Relaxed structures: I4/mmm VNi3(101) on Pm-3m TbHg(100)

8 cells of VNi3(101) on 8 of TbHg(100), with [1-1-1] along [012]; the film is strained by +4.0% and −4.8% in the plane and +0.0% along its normal. The learned potential PET-MAD placed the film on the substrate, for up to three pairs of terminations. DFT then relaxed up to 6 Å on each side of the interface, with the rest of the substrate held and the rest of the film rigid, and the same atoms of each slab alone.

The strained slab of I4/mmm VNi3(101) alone (96 Ni and 32 V atoms), relaxed in r2SCAN+rVV10:
128
Lattice="3.6946 7.3893 0 -11.0839 7.3893 0 0 0 25.6" pbc="T T F"
V -0.654 1.709 7.114
V -2.963 4.48 7.115
V 1.194 5.403 7.115
V -9.429 6.327 7.115
V -5.272 7.25 7.114
V -1.116 8.174 7.114
V -7.581 10.021 7.115
V -3.424 10.945 7.115
Ni -0.697 3.983 7.7
Ni -7.163 5.831 7.7
Ni -3.006 6.754 7.7
Ni 1.151 7.678 7.7
Ni -9.471 8.601 7.7
Ni -5.315 9.525 7.7
Ni -1.158 10.448 7.7
Ni -7.624 12.296 7.7
Ni -2.514 2.593 8.441
Ni 1.643 3.516 8.441
Ni -4.823 5.364 8.441
Ni -0.667 6.287 8.441
Ni 3.49 7.211 8.441
Ni -7.132 8.135 8.442
Ni -2.975 9.058 8.442
Ni -5.285 11.829 8.441
Ni -0.146 2.143 9.293
Ni -2.455 4.915 9.293
Ni 1.701 5.838 9.293
Ni -8.921 6.762 9.293
Ni -4.764 7.685 9.293
Ni -0.607 8.609 9.293
Ni -7.073 10.457 9.293
Ni -2.917 11.38 9.293
V -4.25 3.534 10.086
V -0.094 4.457 10.086
V -6.559 6.305 10.086
V -2.403 7.228 10.086
V 1.754 8.152 10.086
V -8.869 9.076 10.086
V -4.712 9.999 10.086
V -7.021 12.77 10.086
Ni -1.89 3.077 10.857
Ni -4.199 5.848 10.856
Ni -0.043 6.772 10.857
Ni -10.665 7.695 10.857
Ni -6.509 8.619 10.857
Ni -2.352 9.543 10.857
Ni -8.818 11.39 10.857
Ni -4.661 12.314 10.857
Ni 0.455 2.619 11.629
Ni -6.01 4.466 11.629
Ni -1.854 5.39 11.63
Ni 2.303 6.314 11.629
Ni -8.32 7.237 11.629
Ni -4.163 8.161 11.629
Ni -0.007 9.085 11.629
Ni -6.472 10.932 11.629
Ni -1.362 1.23 12.422
Ni -3.671 4 12.422
Ni 0.485 4.924 12.422
Ni -5.98 6.771 12.422
Ni -1.824 7.695 12.422
Ni -8.29 9.542 12.422
Ni -4.133 10.466 12.422
Ni -6.442 13.237 12.422
V -1.3 3.549 13.203
V -7.765 5.396 13.203
V -3.609 6.32 13.203
V 0.548 7.244 13.203
V -10.074 8.167 13.203
V -5.918 9.091 13.203
V -1.761 10.015 13.203
V -8.227 11.862 13.203
Ni -3.092 2.172 13.962
Ni 1.064 3.095 13.962
Ni -5.402 4.942 13.962
Ni -1.245 5.866 13.962
Ni 2.911 6.79 13.962
Ni -7.711 7.713 13.962
Ni -3.554 8.637 13.962
Ni -5.863 11.408 13.962
Ni -0.737 1.713 14.747
Ni -3.046 4.484 14.747
Ni 1.11 5.408 14.747
Ni -5.356 7.255 14.747
Ni -1.199 8.179 14.747
Ni -7.665 10.026 14.747
Ni -3.508 10.95 14.747
Ni -5.817 13.721 14.747
Ni -0.706 4.019 15.496
Ni -7.172 5.867 15.496
Ni -3.016 6.79 15.496
Ni 1.141 7.714 15.496
Ni -9.481 8.638 15.496
Ni -5.325 9.561 15.496
Ni -1.168 10.485 15.496
Ni -7.634 12.332 15.496
V -2.499 2.637 16.343
V 1.658 3.561 16.343
V -4.808 5.408 16.343
V -0.651 6.332 16.343
V 3.505 7.256 16.343
V -7.117 8.179 16.343
V -2.961 9.103 16.343
V -5.27 11.874 16.343
Ni -0.128 2.195 17.078
Ni -2.437 4.966 17.078
Ni 1.719 5.889 17.078
Ni -8.903 6.813 17.078
Ni -4.747 7.737 17.078
Ni -0.59 8.66 17.078
Ni -7.056 10.508 17.078
Ni -2.899 11.431 17.078
Ni -4.259 3.559 17.843
Ni -0.103 4.483 17.843
Ni -6.568 6.33 17.843
Ni -2.412 7.254 17.843
Ni 1.745 8.177 17.843
Ni -8.877 9.101 17.843
Ni -4.721 10.025 17.843
Ni -7.03 12.796 17.843
Ni -1.943 3.083 18.465
Ni -4.252 5.854 18.465
Ni -0.095 6.778 18.465
Ni -10.717 7.701 18.465
Ni -6.561 8.625 18.465
Ni -2.405 9.549 18.465
Ni -8.87 11.396 18.465
Ni -4.714 12.32 18.465
